Relaxed structures from a DFT study of the Σ37 (610)[001] symmetric tilt grain boundary in fcc Al

They can include metastable forms and reference structures, such as a clean host or a free molecule. Learned potentials proposed many of the starting structures, and made any amorphous part.

One form of the boundary (Al162), relaxed in r2SCAN:
162
Lattice="7.9893 0 0 1.9973 12.1493 0 0 0 27.2304" pbc="T T T"
Al 1.955 9.792 0.196
Al 6.035 9.791 0.197
Al 7.988 7.779 0.532
Al 3.996 7.773 0.59
Al 2.003 5.777 0.848
Al 5.987 5.772 0.844
Al 3.994 3.784 1.118
Al 7.99 3.767 1.149
Al 1.999 1.837 1.444
Al 5.991 1.825 1.438
Al 1.991 12.045 1.801
Al 5.998 12.042 1.804
Al 3.995 10.094 2.143
Al 7.99 10.095 2.155
Al 1.988 8.128 2.49
Al 6.002 8.123 2.495
Al 3.999 6.126 2.789
Al 7.986 6.141 2.777
Al 2 4.132 3.083
Al 5.989 4.127 3.077
Al 3.998 2.142 3.433
Al 7.986 2.135 3.443
Al 1.998 0.179 3.793
Al 5.992 0.177 3.814
Al 1.995 10.403 4.168
Al 5.995 10.4 4.175
Al 3.997 8.461 4.454
Al 7.987 8.491 4.484
Al 1.993 6.499 4.714
Al 5.997 6.482 4.737
Al 4.004 4.478 4.99
Al 7.98 4.479 4.981
Al 1.999 2.437 5.349
Al 5.99 2.444 5.37
Al 3.994 0.46 5.846
Al 7.99 0.456 5.853
Al 3.997 10.683 6.201
Al 7.987 10.765 6.318
Al 1.986 8.84 6.509
Al 6.004 8.832 6.523
Al 3.994 6.845 6.658
Al 7.99 6.84 6.663
Al 1.996 4.797 6.847
Al 5.993 4.775 6.918
Al 3.988 2.785 7.191
Al 7.996 2.788 7.187
Al 1.999 0.69 7.83
Al 5.991 0.955 7.948
Al 2.002 7.097 8.608
Al 5.988 7.054 8.622
Al 3.997 9.105 8.566
Al 7.987 9.071 8.594
Al 1.943 11.121 8.588
Al 6.046 11.121 8.585
Al 3.956 5.06 8.699
Al 8.029 5.062 8.704
Al 1.997 3.006 9.045
Al 4.6 2.641 9.771
Al 7.384 2.639 9.77
Al 5.992 4.948 10.425
Al 1.998 5.137 10.552
Al 4.006 7.039 10.587
Al 7.978 7.038 10.595
Al 2.006 9.028 10.659
Al 5.983 9.032 10.653
Al 3.993 11.022 10.708
Al 7.991 10.983 10.796
Al 3.983 0.674 11.394
Al 8 0.675 11.397
Al 1.998 2.694 11.77
Al 5.991 2.675 12.04
Al 4.015 4.676 12.267
Al 7.97 4.675 12.268
Al 5.992 6.727 12.521
Al 1.996 6.8 12.581
Al 4.002 8.742 12.718
Al 7.981 8.741 12.725
Al 2.005 10.619 13.011
Al 5.984 10.625 13.011
Al 1.997 0.404 13.351
Al 5.992 0.371 13.401
Al 3.952 2.358 13.812
Al 8.032 2.357 13.811
Al 1.998 4.37 14.148
Al 5.99 4.376 14.205
Al 4 6.378 14.459
Al 7.984 6.372 14.464
Al 5.993 8.365 14.733
Al 1.996 8.382 14.765
Al 3.996 10.324 15.053
Al 7.988 10.312 15.059
Al 3.988 0.108 15.419
Al 7.995 0.104 15.416
Al 1.997 2.054 15.77
Al 5.992 2.055 15.758
Al 3.985 4.026 16.111
Al 7.999 4.022 16.105
Al 2.001 6.008 16.392
Al 5.988 6.023 16.404
Al 3.997 8.022 16.692
Al 7.986 8.017 16.698
Al 5.989 10.007 17.048
Al 2 10.014 17.059
Al 3.995 11.972 17.429
Al 7.989 11.97 17.408
Al 3.992 1.749 17.79
Al 7.991 1.746 17.784
Al 2 3.658 18.099
Al 5.989 3.688 18.07
Al 7.994 5.65 18.329
Al 3.99 5.667 18.353
Al 2.006 7.671 18.596
Al 5.983 7.671 18.605
Al 3.996 9.705 18.985
Al 7.988 9.713 18.964
Al 1.997 11.693 19.468
Al 5.993 11.689 19.461
Al 5.99 1.466 19.817
Al 1.999 1.384 19.933
Al 3.983 3.317 20.138
Al 8.001 3.309 20.124
Al 1.997 5.309 20.279
Al 5.992 5.304 20.273
Al 3.993 7.374 20.534
Al 7.991 7.352 20.463
Al 1.991 9.361 20.802
Al 5.999 9.365 20.806
Al 7.987 11.46 21.445
Al 3.996 11.194 21.563
Al 3.941 1.028 22.2
Al 8.043 1.028 22.204
Al 5.99 3.045 22.181
Al 1.999 3.078 22.209
Al 3.999 5.095 22.237
Al 7.984 5.053 22.223
Al 1.958 7.087 22.319
Al 6.031 7.089 22.314
Al 7.99 9.143 22.661
Al 2.603 9.51 23.386
Al 5.386 9.508 23.386
Al 3.995 7.201 24.041
Al 2.009 5.111 24.21
Al 5.981 5.111 24.203
Al 7.989 7.012 24.167
Al 5.994 1.127 24.324
Al 4.003 3.117 24.268
Al 7.98 3.121 24.274
Al 1.996 1.166 24.412
Al 1.987 11.474 25.012
Al 6.003 11.475 25.01
Al 7.988 9.455 25.385
Al 3.995 9.474 25.655
Al 2.017 7.475 25.883
Al 5.972 7.473 25.882
Al 3.994 5.423 26.136
Al 7.991 5.35 26.196
Al 2.005 3.408 26.34
Al 5.984 3.407 26.334
Al 4.003 1.524 26.626
Al 7.981 1.53 26.627
Al 7.99 11.746 26.966
Al 3.994 11.778 27.016

One form of the boundary (Al84), relaxed in r2SCAN:
84
Lattice="3.9947 0 0 1.9973 12.1493 0 0 0 28.3105" pbc="T T T"
Al 4.993 9.991 0.187
Al 2.996 8.035 0.512
Al 0.999 6.06 0.893
Al 2.996 4.085 1.27
Al 0.999 2.128 1.599
Al 2.996 0.164 1.884
Al 2.996 10.335 2.161
Al 4.993 8.344 2.477
Al 2.996 6.35 2.856
Al 0.999 4.379 3.288
Al 2.996 2.457 3.613
Al 0.999 0.545 3.871
Al 4.993 10.686 4.104
Al 2.996 8.668 4.389
Al 4.993 6.634 4.813
Al 2.996 4.659 5.317
Al 0.999 2.839 5.786
Al 2.996 0.886 5.913
Al 2.996 11.055 6.002
Al 4.993 8.944 6.245
Al 2.996 6.898 6.703
Al 2.996 3.139 7.932
Al 0.999 1.065 7.965
Al 2.996 9.274 7.964
Al 4.993 11.205 7.966
Al 0.999 5.172 8.373
Al 2.996 7.006 9.316
Al 4.993 9.001 9.712
Al 2.996 11.077 9.931
Al 2.996 0.912 10.011
Al 0.999 2.845 10.156
Al 2.996 4.682 10.592
Al 4.993 6.658 11.137
Al 2.996 8.708 11.574
Al 4.993 10.724 11.844
Al 0.999 0.575 12.063
Al 2.996 2.492 12.305
Al 0.999 4.404 12.662
Al 2.996 6.375 13.077
Al 4.993 8.374 13.47
Al 2.996 10.374 13.786
Al 2.996 0.201 14.059
Al 0.999 2.158 14.342
Al 2.996 4.114 14.668
Al 4.993 6.09 15.049
Al 2.996 8.064 15.425
Al 4.993 10.021 15.754
Al 2.996 11.985 16.039
Al 2.996 1.815 16.316
Al 0.999 3.805 16.633
Al 2.996 5.799 17.011
Al 4.993 7.77 17.443
Al 2.996 9.692 17.768
Al 4.993 11.604 18.026
Al 0.999 1.464 18.259
Al 2.996 3.481 18.544
Al 0.999 5.515 18.969
Al 2.996 7.49 19.473
Al 4.993 9.311 19.941
Al 2.996 11.263 20.068
Al 2.996 1.095 20.158
Al 0.999 3.206 20.4
Al 2.996 5.251 20.858
Al 0.999 0.944 22.121
Al 2.996 2.875 22.119
Al 2.996 9.01 22.087
Al 4.993 11.084 22.12
Al 4.993 6.977 22.529
Al 2.996 5.143 23.471
Al 0.999 3.148 23.867
Al 2.996 1.073 24.086
Al 2.996 11.238 24.166
Al 4.993 9.304 24.311
Al 2.996 7.467 24.747
Al 0.999 5.491 25.292
Al 2.996 3.442 25.729
Al 0.999 1.425 25.999
Al 4.993 11.575 26.218
Al 2.996 9.657 26.461
Al 4.993 7.746 26.817
Al 2.996 5.774 27.232
Al 0.999 3.776 27.625
Al 2.996 1.775 27.941
Al 2.996 11.948 28.214

One form of the boundary (Al84), relaxed in r2SCAN:
84
Lattice="3.9947 0 0 1.9973 12.1493 0 0 0 28.3451" pbc="T T T"
Al 3.995 7.38 0.1
Al 1.997 5.385 0.461
Al 3.995 3.42 0.873
Al 1.997 1.497 1.178
Al 1.997 11.695 1.447
Al 3.995 9.694 1.712
Al 1.997 7.725 2.022
Al 3.995 5.68 2.397
Al 1.997 3.711 2.94
Al 3.995 1.87 3.298
Al 3.995 12.059 3.407
Al 1.997 9.992 3.616
Al 3.995 7.983 4.006
Al 1.997 6.051 4.165
Al 3.995 0.067 5.411
Al 1.997 2.115 5.411
Al 3.995 4.166 5.411
Al 3.995 10.255 5.411
Al 1.997 6.051 6.657
Al 3.995 7.983 6.817
Al 1.997 9.992 7.206
Al 3.995 12.059 7.416
Al 3.995 1.87 7.525
Al 1.997 3.711 7.882
Al 3.995 5.68 8.426
Al 1.997 7.725 8.801
Al 3.995 9.694 9.111
Al 1.997 11.695 9.376
Al 1.997 1.497 9.645
Al 3.995 3.42 9.95
Al 1.997 5.385 10.361
Al 3.995 7.38 10.723
Al 1.997 9.37 11.067
Al 3.995 11.343 11.357
Al 3.995 1.15 11.648
Al 1.997 3.108 11.962
Al 3.995 5.08 12.317
Al 1.997 7.07 12.678
Al 3.995 9.041 13.033
Al 1.997 10.999 13.347
Al 1.997 0.806 13.638
Al 3.995 2.779 13.929
Al 1.997 4.769 14.273
Al 3.995 6.765 14.634
Al 1.997 8.73 15.045
Al 3.995 10.653 15.351
Al 3.995 0.454 15.62
Al 1.997 2.455 15.884
Al 3.995 4.424 16.195
Al 1.997 6.469 16.569
Al 3.995 8.438 17.113
Al 1.997 10.279 17.47
Al 1.997 0.09 17.579
Al 3.995 2.158 17.789
Al 1.997 4.166 18.178
Al 3.995 6.098 18.338
Al 1.997 1.894 19.584
Al 1.997 7.983 19.584
Al 3.995 10.034 19.584
Al 1.997 12.082 19.584
Al 3.995 6.098 20.83
Al 1.997 4.166 20.99
Al 3.995 2.158 21.379
Al 1.997 0.09 21.588
Al 1.997 10.279 21.698
Al 3.995 8.438 22.055
Al 1.997 6.469 22.598
Al 3.995 4.424 22.973
Al 1.997 2.455 23.283
Al 3.995 0.454 23.548
Al 3.995 10.653 23.817
Al 1.997 8.73 24.122
Al 3.995 6.765 24.534
Al 1.997 4.769 24.895
Al 3.995 2.779 25.239
Al 1.997 0.806 25.53
Al 1.997 10.999 25.821
Al 3.995 9.041 26.134
Al 1.997 7.07 26.49
Al 3.995 5.08 26.851
Al 1.997 3.108 27.206
Al 3.995 1.15 27.519
Al 3.995 11.343 27.81
Al 1.997 9.37 28.101

One form of the boundary (Al84), relaxed in r2SCAN:
84
Lattice="3.9947 0 0 1.9973 12.1493 0 0 0 28.2335" pbc="T T T"
Al 4.47 8.129 0.173
Al 2.45 6.155 0.492
Al 4.463 4.18 0.82
Al 2.52 2.217 1.168
Al 0.555 0.249 1.491
Al 4.539 10.42 1.815
Al 2.472 8.459 2.148
Al 4.425 6.493 2.451
Al 2.424 4.5 2.78
Al 0.535 2.541 3.18
Al 2.596 0.593 3.451
Al 2.609 10.743 3.76
Al 4.439 8.768 4.18
Al 2.366 6.839 4.408
Al 4.316 4.848 4.686
Al 2.594 2.818 5.254
Al 0.716 0.916 5.465
Al 4.759 11.094 5.64
Al 2.329 8.983 6.267
Al 4.181 7.086 6.486
Al 2.11 5.158 6.55
Al 3.183 1.011 7.645
Al 3.109 11.233 7.58
Al 1.331 2.908 7.863
Al 3.76 5.019 8.491
Al 1.715 6.99 8.666
Al 3.592 8.892 8.876
Al 5.314 10.923 9.444
Al 1.367 0.764 9.723
Al 3.44 2.693 9.95
Al 1.611 4.669 10.37
Al 3.595 6.668 10.679
Al 1.534 8.616 10.95
Al 3.423 10.575 11.351
Al 3.426 0.418 11.679
Al 1.474 2.384 11.982
Al 3.54 4.345 12.316
Al 1.554 6.324 12.64
Al 3.519 8.292 12.962
Al 5.461 10.255 13.31
Al 1.452 0.081 13.639
Al 3.471 2.054 13.958
Al 1.522 4.02 14.289
Al 3.542 5.994 14.608
Al 1.529 7.969 14.937
Al 3.472 9.932 15.285
Al 5.437 11.9 15.607
Al 1.453 1.729 15.931
Al 3.52 3.69 16.265
Al 1.567 5.656 16.568
Al 3.568 7.649 16.896
Al 5.457 9.608 17.297
Al 3.396 11.556 17.568
Al 3.382 1.406 17.877
Al 1.553 3.381 18.297
Al 3.626 5.311 18.524
Al 1.676 7.301 18.803
Al 3.398 9.332 19.371
Al 5.276 11.234 19.581
Al 1.233 1.056 19.756
Al 3.663 3.167 20.384
Al 1.811 5.063 20.602
Al 3.882 6.991 20.667
Al 2.883 0.916 21.697
Al 2.809 11.138 21.761
Al 4.661 9.241 21.98
Al 2.232 7.13 22.608
Al 4.277 5.159 22.782
Al 2.4 3.257 22.993
Al 0.678 1.227 23.561
Al 4.625 11.385 23.839
Al 2.552 9.456 24.067
Al 4.381 7.481 24.487
Al 2.397 5.482 24.796
Al 4.458 3.533 25.067
Al 2.569 1.574 25.467
Al 2.566 11.731 25.796
Al 4.518 9.765 26.099
Al 2.452 7.804 26.432
Al 4.438 5.826 26.756
Al 2.473 3.857 27.079
Al 0.531 1.894 27.427
Al 4.54 12.068 27.755
Al 2.521 10.095 28.074

The cleaved cell (Al84), relaxed in r2SCAN:
84
Lattice="3.9947 0 0 1.9973 12.1493 0 0 0 41.3105" pbc="T T F"
Al 2.998 9.481 6.934
Al 4.995 11.367 7.13
Al 1 1.2 7.442
Al 2.998 3.154 7.766
Al 1 5.117 8.077
Al 2.998 7.111 8.329
Al 4.995 9.072 8.802
Al 2.998 11.069 9.161
Al 2.998 0.864 9.447
Al 1 2.827 9.767
Al 2.998 4.794 10.076
Al 4.995 6.757 10.378
Al 2.998 8.71 10.766
Al 4.995 10.681 11.124
Al 1 0.519 11.451
Al 2.998 2.491 11.761
Al 1 4.459 12.077
Al 2.998 6.424 12.389
Al 4.995 8.385 12.742
Al 2.998 10.348 13.079
Al 2.998 0.179 13.409
Al 1 2.16 13.727
Al 2.998 4.143 14.05
Al 4.995 6.129 14.394
Al 2.998 8.082 14.732
Al 4.995 10.025 15.065
Al 2.998 11.982 15.371
Al 2.998 1.813 15.67
Al 1 3.822 15.995
Al 2.998 5.818 16.36
Al 4.995 7.781 16.764
Al 2.998 9.7 17.07
Al 4.995 11.608 17.348
Al 1 1.465 17.601
Al 2.998 3.49 17.901
Al 1 5.536 18.331
Al 2.998 7.494 18.798
Al 4.995 9.311 19.259
Al 2.998 11.247 19.402
Al 2.998 1.084 19.503
Al 1 3.219 19.755
Al 2.998 5.276 20.227
Al 2.998 8.968 21.441
Al 1 0.911 21.476
Al 2.998 2.871 21.465
Al 4.995 11.042 21.478
Al 4.995 6.945 21.924
Al 2.998 5.122 22.836
Al 1 3.124 23.222
Al 2.998 1.043 23.438
Al 2.998 11.198 23.523
Al 4.995 9.27 23.675
Al 2.998 7.436 24.142
Al 1 5.468 24.663
Al 2.998 3.415 25.098
Al 1 1.395 25.364
Al 4.995 11.545 25.577
Al 2.998 9.633 25.828
Al 4.995 7.723 26.184
Al 2.998 5.755 26.596
Al 1 3.749 26.988
Al 2.998 1.743 27.299
Al 2.998 11.913 27.573
Al 4.995 9.96 27.861
Al 2.998 8.005 28.198
Al 1 6.034 28.566
Al 2.998 4.054 28.94
Al 1 2.081 29.253
Al 2.998 0.112 29.551
Al 2.998 10.295 29.844
Al 4.995 8.318 30.171
Al 2.998 6.343 30.542
Al 1 4.387 30.931
Al 2.998 2.425 31.238
Al 1 0.456 31.547
Al 4.995 10.644 31.852
Al 2.998 8.697 32.14
Al 4.995 6.7 32.503
Al 2.998 4.739 32.979
Al 1 2.752 33.235
Al 2.998 0.785 33.539
Al 2.998 10.966 33.855
Al 4.995 8.99 34.174
Al 2.998 7.113 34.376
